Relaxed structures from a DFT study of the reaction SiCl4(g) → SiCl3* + Cl* (dissociative adsorption; SiCl3 goes to the C atom and Cl to the Si atom) at an atom of a step's edge and the lower terrace's nearest (bare C and bare Si) on otherwise H-covered 4H-SiC(0001) with bilayer steps

They can include metastable forms and reference structures, such as a clean host or a free molecule. Learned potentials proposed many of the starting structures, and made any amorphous part.

A slab (C80Cl4H62Si81), relaxed in r2SCAN+rVV10 with the first 96 atoms held:
227
Lattice="12.2996 0 0 0 21.3035 0 0 0 22.5" pbc="T T F"
H 0 1.775 6
H 3.075 1.775 6
H 6.15 1.775 6
H 9.225 1.775 6
H 1.537 4.438 6
H 4.612 4.438 6
H 7.687 4.438 6
H 10.762 4.438 6
H 0 7.101 6
H 3.075 7.101 6
H 6.15 7.101 6
H 9.225 7.101 6
H 1.537 9.764 6
H 4.612 9.764 6
H 7.687 9.764 6
H 10.762 9.764 6
H 0 12.427 6
H 3.075 12.427 6
H 6.15 12.427 6
H 9.225 12.427 6
H 1.537 15.09 6
H 4.612 15.09 6
H 7.687 15.09 6
H 10.762 15.09 6
H 0 17.753 6
H 3.075 17.753 6
H 6.15 17.753 6
H 9.225 17.753 6
H 1.537 20.416 6
H 4.612 20.416 6
H 7.687 20.416 6
H 10.762 20.416 6
C 0 1.775 7.08
C 3.075 1.775 7.08
C 6.15 1.775 7.08
C 9.225 1.775 7.08
C 1.537 4.438 7.08
C 4.612 4.438 7.08
C 7.687 4.438 7.08
C 10.762 4.438 7.08
C 0 7.101 7.08
C 3.075 7.101 7.08
C 6.15 7.101 7.08
C 9.225 7.101 7.08
C 1.537 9.764 7.08
C 4.612 9.764 7.08
C 7.687 9.764 7.08
C 10.762 9.764 7.08
C 0 12.427 7.08
C 3.075 12.427 7.08
C 6.15 12.427 7.08
C 9.225 12.427 7.08
C 1.537 15.09 7.08
C 4.612 15.09 7.08
C 7.687 15.09 7.08
C 10.762 15.09 7.08
C 0 17.753 7.08
C 3.075 17.753 7.08
C 6.15 17.753 7.08
C 9.225 17.753 7.08
C 1.537 20.416 7.08
C 4.612 20.416 7.08
C 7.687 20.416 7.08
C 10.762 20.416 7.08
Si 0 0 7.707
Si 3.075 0 7.707
Si 6.15 0 7.707
Si 9.225 0 7.707
Si 1.537 2.663 7.707
Si 4.612 2.663 7.707
Si 7.687 2.663 7.707
Si 10.762 2.663 7.707
Si 0 5.326 7.707
Si 3.075 5.326 7.707
Si 6.15 5.326 7.707
Si 9.225 5.326 7.707
Si 1.537 7.989 7.707
Si 4.612 7.989 7.707
Si 7.687 7.989 7.707
Si 10.762 7.989 7.707
Si 0 10.652 7.707
Si 3.075 10.652 7.707
Si 6.15 10.652 7.707
Si 9.225 10.652 7.707
Si 1.537 13.315 7.707
Si 4.612 13.315 7.707
Si 7.687 13.315 7.707
Si 10.762 13.315 7.707
Si 0 15.978 7.707
Si 3.075 15.978 7.707
Si 6.15 15.978 7.707
Si 9.225 15.978 7.707
Si 1.537 18.641 7.707
Si 4.612 18.641 7.707
Si 7.687 18.641 7.707
Si 10.762 18.641 7.707
C 0 0.007 9.546
C 3.075 0.007 9.546
C 6.15 0.007 9.546
C 9.225 0.006 9.546
C 1.537 2.651 9.578
C 4.612 2.652 9.578
C 7.687 2.651 9.578
C 10.762 2.651 9.578
C -0.001 5.299 9.6
C 3.073 5.302 9.6
C 6.149 5.301 9.599
C 9.224 5.299 9.6
C 1.536 7.972 9.599
C 4.611 7.975 9.582
C 7.686 7.972 9.599
C 10.761 7.97 9.6
C 3.069 10.631 9.62
C 6.149 10.647 9.601
C 9.225 10.647 9.605
C 12.296 10.644 9.605
C 1.54 13.321 9.631
C 4.62 13.323 9.629
C 7.687 13.322 9.592
C 10.767 13.322 9.594
C 0.002 15.992 9.598
C 3.077 15.996 9.602
C 6.151 15.993 9.597
C 9.226 15.993 9.6
C 1.537 18.677 9.648
C 4.614 18.677 9.648
C 7.688 18.676 9.65
C 10.763 18.675 9.65
Si 3.085 12.403 9.955
Si 0 1.761 10.173
Si 3.075 1.762 10.172
Si 6.149 1.762 10.173
Si 9.224 1.76 10.173
Si 1.539 4.407 10.233
Si 4.611 4.409 10.232
Si 7.684 4.407 10.232
Si 10.76 4.405 10.231
Si -0.001 7.067 10.237
Si 3.084 7.077 10.244
Si 6.14 7.076 10.242
Si 9.219 7.069 10.237
Si 7.683 9.742 10.25
Si 10.754 9.739 10.249
Si 6.175 12.401 10.233
Si 9.224 12.423 10.204
Si 12.279 12.407 10.218
Si 1.539 15.124 10.221
Si 4.617 15.124 10.226
Si 7.69 15.097 10.214
Si 10.762 15.1 10.215
Si 0 17.776 10.244
Si 3.076 17.784 10.244
Si 6.151 17.776 10.244
Si 9.225 17.773 10.246
Si 1.518 9.73 10.261
Si 4.631 9.739 10.318
Si 1.537 20.504 10.261
Si 4.613 20.504 10.261
Si 7.687 20.502 10.261
Si 10.762 20.501 10.261
H 6.18 12.485 11.715
H 9.23 12.475 11.695
H 12.289 12.457 11.704
H 1.525 15.112 11.707
H 4.632 15.119 11.711
H 7.684 15.093 11.704
H 10.77 15.092 11.705
H 0.004 17.725 11.736
H 3.075 17.736 11.734
H 6.145 17.726 11.736
H 9.226 17.732 11.737
C 3.074 1.593 12.048
C 6.148 1.593 12.048
C 9.224 1.591 12.048
C 12.298 1.591 12.048
C 1.534 4.299 12.118
C 4.61 4.304 12.116
C 7.686 4.3 12.117
C 10.759 4.298 12.117
C 3.066 7.009 12.124
C 6.15 7.01 12.122
C 9.22 6.997 12.12
C 12.295 6.994 12.12
C 1.526 9.642 12.117
C 7.68 9.648 12.115
C 10.757 9.636 12.12
C 4.601 9.678 12.105
Si 4.611 0.53 12.35
Si 7.685 0.528 12.35
Si 10.761 0.527 12.35
Si 1.537 0.529 12.35
H 1.504 10.658 12.532
H 7.688 10.666 12.531
H 10.758 10.651 12.545
Si -0.001 3.373 12.719
Si 3.075 3.377 12.719
Si 6.146 3.377 12.719
Si 9.221 3.373 12.719
Si 1.544 6.101 12.735
Si 4.609 6.113 12.731
Si 7.673 6.103 12.734
Si 10.757 6.093 12.734
Si 3.126 8.838 12.737
Si 6.086 8.841 12.737
Si 9.207 8.776 12.749
Si 0 8.769 12.752
Cl 3.276 12.703 13.016
H 1.537 21.203 13.697
H 4.611 21.203 13.697
H 7.685 21.203 13.698
H 10.761 21.202 13.698
H 3.074 3.352 14.209
H 6.147 3.353 14.209
H 9.224 3.351 14.209
H 12.296 3.351 14.209
H 1.527 6.094 14.226
H 4.609 6.097 14.223
H 7.689 6.095 14.225
H 10.758 6.096 14.225
H 3.064 8.785 14.229
H 6.14 8.783 14.229
H 9.22 8.779 14.239
H 12.293 8.775 14.241
Cl 0.414 13.806 14.326
Cl 3.054 15.806 14.255
Si 2.427 13.901 14.459
Cl 3.033 13.163 16.233

A slab (C80Cl4H62Si81), relaxed in r2SCAN+rVV10 with the first 96 atoms held:
227
Lattice="12.2996 0 0 0 21.3035 0 0 0 22.5" pbc="T T F"
H 0 1.775 6
H 3.075 1.775 6
H 6.15 1.775 6
H 9.225 1.775 6
H 1.537 4.438 6
H 4.612 4.438 6
H 7.687 4.438 6
H 10.762 4.438 6
H 0 7.101 6
H 3.075 7.101 6
H 6.15 7.101 6
H 9.225 7.101 6
H 1.537 9.764 6
H 4.612 9.764 6
H 7.687 9.764 6
H 10.762 9.764 6
H 0 12.427 6
H 3.075 12.427 6
H 6.15 12.427 6
H 9.225 12.427 6
H 1.537 15.09 6
H 4.612 15.09 6
H 7.687 15.09 6
H 10.762 15.09 6
H 0 17.753 6
H 3.075 17.753 6
H 6.15 17.753 6
H 9.225 17.753 6
H 1.537 20.416 6
H 4.612 20.416 6
H 7.687 20.416 6
H 10.762 20.416 6
C 0 1.775 7.08
C 3.075 1.775 7.08
C 6.15 1.775 7.08
C 9.225 1.775 7.08
C 1.537 4.438 7.08
C 4.612 4.438 7.08
C 7.687 4.438 7.08
C 10.762 4.438 7.08
C 0 7.101 7.08
C 3.075 7.101 7.08
C 6.15 7.101 7.08
C 9.225 7.101 7.08
C 1.537 9.764 7.08
C 4.612 9.764 7.08
C 7.687 9.764 7.08
C 10.762 9.764 7.08
C 0 12.427 7.08
C 3.075 12.427 7.08
C 6.15 12.427 7.08
C 9.225 12.427 7.08
C 1.537 15.09 7.08
C 4.612 15.09 7.08
C 7.687 15.09 7.08
C 10.762 15.09 7.08
C 0 17.753 7.08
C 3.075 17.753 7.08
C 6.15 17.753 7.08
C 9.225 17.753 7.08
C 1.537 20.416 7.08
C 4.612 20.416 7.08
C 7.687 20.416 7.08
C 10.762 20.416 7.08
Si 0 0 7.707
Si 3.075 0 7.707
Si 6.15 0 7.707
Si 9.225 0 7.707
Si 1.537 2.663 7.707
Si 4.612 2.663 7.707
Si 7.687 2.663 7.707
Si 10.762 2.663 7.707
Si 0 5.326 7.707
Si 3.075 5.326 7.707
Si 6.15 5.326 7.707
Si 9.225 5.326 7.707
Si 1.537 7.989 7.707
Si 4.612 7.989 7.707
Si 7.687 7.989 7.707
Si 10.762 7.989 7.707
Si 0 10.652 7.707
Si 3.075 10.652 7.707
Si 6.15 10.652 7.707
Si 9.225 10.652 7.707
Si 1.537 13.315 7.707
Si 4.612 13.315 7.707
Si 7.687 13.315 7.707
Si 10.762 13.315 7.707
Si 0 15.978 7.707
Si 3.075 15.978 7.707
Si 6.15 15.978 7.707
Si 9.225 15.978 7.707
Si 1.537 18.641 7.707
Si 4.612 18.641 7.707
Si 7.687 18.641 7.707
Si 10.762 18.641 7.707
C 0 0.006 9.546
C 3.075 0.006 9.546
C 6.15 0.007 9.546
C 9.224 0.006 9.546
C 1.537 2.651 9.578
C 4.612 2.651 9.578
C 7.687 2.65 9.578
C 10.762 2.65 9.578
C -0.001 5.299 9.599
C 3.073 5.302 9.6
C 6.149 5.3 9.599
C 9.224 5.299 9.6
C 1.537 7.972 9.6
C 4.611 7.974 9.581
C 7.686 7.971 9.599
C 10.761 7.97 9.601
C 3.07 10.632 9.621
C 6.149 10.646 9.601
C 9.225 10.647 9.605
C 12.297 10.645 9.606
C 1.542 13.323 9.636
C 4.62 13.324 9.625
C 7.686 13.322 9.592
C 10.767 13.323 9.594
C 0 15.993 9.596
C 3.076 15.997 9.601
C 6.151 15.993 9.597
C 9.225 15.993 9.601
C 1.537 18.677 9.649
C 4.613 18.677 9.649
C 7.687 18.676 9.649
C 10.762 18.676 9.649
Si 3.09 12.403 9.945
Si 0 1.76 10.173
Si 3.075 1.761 10.172
Si 6.149 1.761 10.172
Si 9.224 1.76 10.173
Si 1.539 4.406 10.233
Si 4.611 4.408 10.232
Si 7.684 4.406 10.232
Si 10.761 4.405 10.231
Si -0.001 7.067 10.237
Si 3.085 7.076 10.245
Si 6.141 7.075 10.242
Si 9.219 7.069 10.237
Si 7.683 9.741 10.249
Si 10.754 9.738 10.25
Si 6.173 12.401 10.23
Si 9.223 12.423 10.204
Si 12.278 12.409 10.22
Si 1.537 15.131 10.225
Si 4.616 15.125 10.223
Si 7.689 15.097 10.215
Si 10.761 15.101 10.215
Si 3.076 17.783 10.245
Si 6.151 17.776 10.244
Si 9.225 17.774 10.245
Si 12.298 17.777 10.244
Si 1.519 9.73 10.262
Si 4.633 9.736 10.322
Si 1.537 20.503 10.261
Si 4.613 20.504 10.261
Si 7.687 20.501 10.261
Si 10.762 20.501 10.261
H 6.172 12.491 11.71
H 9.227 12.474 11.695
H 12.285 12.465 11.708
H 1.515 15.139 11.71
H 4.63 15.119 11.707
H 7.681 15.091 11.705
H 10.77 15.093 11.705
H 0.001 17.725 11.735
H 3.077 17.728 11.736
H 6.147 17.725 11.736
H 9.225 17.732 11.737
C 3.074 1.592 12.048
C 6.149 1.592 12.048
C 9.224 1.59 12.048
C 12.298 1.59 12.048
C 1.534 4.297 12.118
C 4.61 4.302 12.116
C 7.686 4.298 12.117
C 10.76 4.297 12.117
C 3.066 7.006 12.125
C 6.152 7.007 12.122
C 9.221 6.997 12.12
C 12.295 6.992 12.12
C 1.528 9.638 12.118
C 7.68 9.647 12.115
C 10.757 9.635 12.121
C 4.604 9.673 12.107
Si 4.612 0.529 12.35
Si 7.685 0.528 12.35
Si 10.761 0.526 12.35
Si 1.537 0.528 12.35
H 10.758 10.649 12.545
H 1.505 10.652 12.537
H 7.688 10.667 12.527
Si -0.001 3.372 12.72
Si 3.075 3.376 12.719
Si 6.146 3.376 12.718
Si 9.221 3.371 12.719
Si 1.544 6.099 12.735
Si 4.61 6.111 12.731
Si 7.674 6.101 12.734
Si 10.757 6.092 12.734
Si 3.129 8.836 12.737
Si 6.085 8.836 12.735
Si 9.207 8.775 12.749
Si 0.001 8.766 12.751
Cl 2.919 12.879 12.905
H 1.537 21.202 13.697
H 4.611 21.202 13.697
H 7.685 21.202 13.698
H 10.762 21.199 13.697
H 3.074 3.352 14.209
H 6.148 3.352 14.208
H 9.224 3.35 14.209
H 12.296 3.35 14.21
H 1.526 6.092 14.226
H 4.611 6.095 14.223
H 7.69 6.094 14.225
H 10.759 6.095 14.225
H 3.067 8.787 14.23
H 6.144 8.778 14.227
H 9.219 8.779 14.239
H 12.294 8.773 14.241
Cl 5.719 12.138 14.61
Si 4.029 13.216 14.608
Cl 4.447 15.188 14.688
Cl 2.849 12.68 16.151

A slab (C80Cl4H62Si81), relaxed in r2SCAN+rVV10 with the first 96 atoms held:
227
Lattice="12.2996 0 0 0 21.3035 0 0 0 22.5" pbc="T T F"
H 0 1.775 6
H 3.075 1.775 6
H 6.15 1.775 6
H 9.225 1.775 6
H 1.537 4.438 6
H 4.612 4.438 6
H 7.687 4.438 6
H 10.762 4.438 6
H 0 7.101 6
H 3.075 7.101 6
H 6.15 7.101 6
H 9.225 7.101 6
H 1.537 9.764 6
H 4.612 9.764 6
H 7.687 9.764 6
H 10.762 9.764 6
H 0 12.427 6
H 3.075 12.427 6
H 6.15 12.427 6
H 9.225 12.427 6
H 1.537 15.09 6
H 4.612 15.09 6
H 7.687 15.09 6
H 10.762 15.09 6
H 0 17.753 6
H 3.075 17.753 6
H 6.15 17.753 6
H 9.225 17.753 6
H 1.537 20.416 6
H 4.612 20.416 6
H 7.687 20.416 6
H 10.762 20.416 6
C 0 1.775 7.08
C 3.075 1.775 7.08
C 6.15 1.775 7.08
C 9.225 1.775 7.08
C 1.537 4.438 7.08
C 4.612 4.438 7.08
C 7.687 4.438 7.08
C 10.762 4.438 7.08
C 0 7.101 7.08
C 3.075 7.101 7.08
C 6.15 7.101 7.08
C 9.225 7.101 7.08
C 1.537 9.764 7.08
C 4.612 9.764 7.08
C 7.687 9.764 7.08
C 10.762 9.764 7.08
C 0 12.427 7.08
C 3.075 12.427 7.08
C 6.15 12.427 7.08
C 9.225 12.427 7.08
C 1.537 15.09 7.08
C 4.612 15.09 7.08
C 7.687 15.09 7.08
C 10.762 15.09 7.08
C 0 17.753 7.08
C 3.075 17.753 7.08
C 6.15 17.753 7.08
C 9.225 17.753 7.08
C 1.537 20.416 7.08
C 4.612 20.416 7.08
C 7.687 20.416 7.08
C 10.762 20.416 7.08
Si 0 0 7.707
Si 3.075 0 7.707
Si 6.15 0 7.707
Si 9.225 0 7.707
Si 1.537 2.663 7.707
Si 4.612 2.663 7.707
Si 7.687 2.663 7.707
Si 10.762 2.663 7.707
Si 0 5.326 7.707
Si 3.075 5.326 7.707
Si 6.15 5.326 7.707
Si 9.225 5.326 7.707
Si 1.537 7.989 7.707
Si 4.612 7.989 7.707
Si 7.687 7.989 7.707
Si 10.762 7.989 7.707
Si 0 10.652 7.707
Si 3.075 10.652 7.707
Si 6.15 10.652 7.707
Si 9.225 10.652 7.707
Si 1.537 13.315 7.707
Si 4.612 13.315 7.707
Si 7.687 13.315 7.707
Si 10.762 13.315 7.707
Si 0 15.978 7.707
Si 3.075 15.978 7.707
Si 6.15 15.978 7.707
Si 9.225 15.978 7.707
Si 1.537 18.641 7.707
Si 4.612 18.641 7.707
Si 7.687 18.641 7.707
Si 10.762 18.641 7.707
C 0 0.007 9.546
C 3.075 0.008 9.546
C 6.15 0.007 9.546
C 9.225 0.007 9.546
C 1.537 2.651 9.579
C 4.612 2.652 9.579
C 7.687 2.651 9.579
C 10.762 2.65 9.578
C 0 5.298 9.601
C 3.074 5.3 9.603
C 6.15 5.299 9.603
C 9.225 5.298 9.601
C 1.536 7.969 9.604
C 4.613 7.964 9.597
C 7.687 7.969 9.602
C 10.762 7.969 9.603
C 0 10.645 9.609
C 3.072 10.633 9.601
C 6.151 10.647 9.605
C 9.225 10.645 9.608
C 1.535 13.322 9.603
C 4.619 13.323 9.601
C 7.688 13.321 9.595
C 10.762 13.321 9.595
C 0.001 15.994 9.601
C 3.076 15.994 9.601
C 6.15 15.995 9.6
C 9.225 15.995 9.6
C 1.538 18.677 9.65
C 4.613 18.677 9.65
C 7.687 18.677 9.65
C 10.762 18.677 9.649
Si 0 1.758 10.172
Si 3.075 1.758 10.172
Si 6.15 1.758 10.172
Si 9.225 1.757 10.172
Si 1.537 4.403 10.231
Si 4.612 4.404 10.232
Si 7.687 4.402 10.231
Si 10.762 4.402 10.23
Si -0.001 7.067 10.235
Si 3.075 7.07 10.239
Si 6.15 7.069 10.238
Si 9.224 7.068 10.235
Si 1.535 9.743 10.246
Si 7.687 9.745 10.242
Si 10.761 9.745 10.244
Si 4.613 9.755 10.235
Si 3.08 12.416 10.189
Si 6.153 12.426 10.216
Si 9.224 12.429 10.206
Si 12.297 12.427 10.211
Si 1.539 15.103 10.219
Si 4.613 15.103 10.22
Si 7.687 15.1 10.215
Si 10.762 15.101 10.214
Si 0 17.772 10.245
Si 3.075 17.772 10.245
Si 6.15 17.772 10.245
Si 9.225 17.772 10.245
Si 1.538 20.498 10.258
Si 4.612 20.498 10.258
Si 7.687 20.498 10.258
Si 10.762 20.497 10.258
H 6.155 12.45 11.705
H 9.224 12.464 11.699
H 12.293 12.463 11.703
H 1.539 15.097 11.71
H 4.614 15.099 11.71
H 7.687 15.091 11.706
H 10.763 15.092 11.705
H 0 17.736 11.736
H 3.075 17.735 11.737
H 6.15 17.736 11.737
H 9.225 17.736 11.736
C 0 1.589 12.048
C 3.075 1.591 12.048
C 6.149 1.591 12.048
C 9.225 1.589 12.048
C 1.536 4.296 12.118
C 4.612 4.3 12.12
C 7.688 4.295 12.118
C 10.762 4.296 12.118
C 3.068 6.996 12.128
C 6.155 6.995 12.127
C 9.225 6.995 12.122
C 12.298 6.996 12.122
C 4.61 9.52 12.063
C 1.53 9.646 12.12
C 7.692 9.644 12.116
C 10.761 9.639 12.119
Si 1.538 0.522 12.348
Si 4.612 0.523 12.348
Si 7.687 0.522 12.348
Si 10.762 0.521 12.347
H 1.528 10.664 12.537
H 7.697 10.66 12.532
H 10.76 10.654 12.541
Si -0.001 3.365 12.72
Si 3.075 3.368 12.72
Si 6.149 3.368 12.72
Si 9.225 3.365 12.72
Si 1.532 6.087 12.739
Si 4.612 6.095 12.739
Si 7.691 6.087 12.738
Si 10.762 6.088 12.735
Si 9.224 8.773 12.75
Si 3.066 8.792 12.761
Si 6.157 8.791 12.758
Si 12.297 8.774 12.751
H 1.538 21.205 13.699
H 4.612 21.205 13.699
H 7.687 21.205 13.699
H 10.762 21.204 13.699
Cl 3.703 12.588 13.935
H 3.074 3.353 14.21
H 6.15 3.353 14.21
H 9.225 3.352 14.21
H 12.298 3.352 14.21
H 1.528 6.092 14.23
H 4.612 6.098 14.231
H 7.695 6.092 14.23
H 10.761 6.095 14.226
H 3.076 8.796 14.25
H 6.148 8.796 14.248
H 9.222 8.778 14.24
H 12.297 8.775 14.242
Cl 6.895 12.288 14.728
Si 5.011 12.402 15.469
Cl 4.598 10.726 16.516
Cl 4.875 14.018 16.676
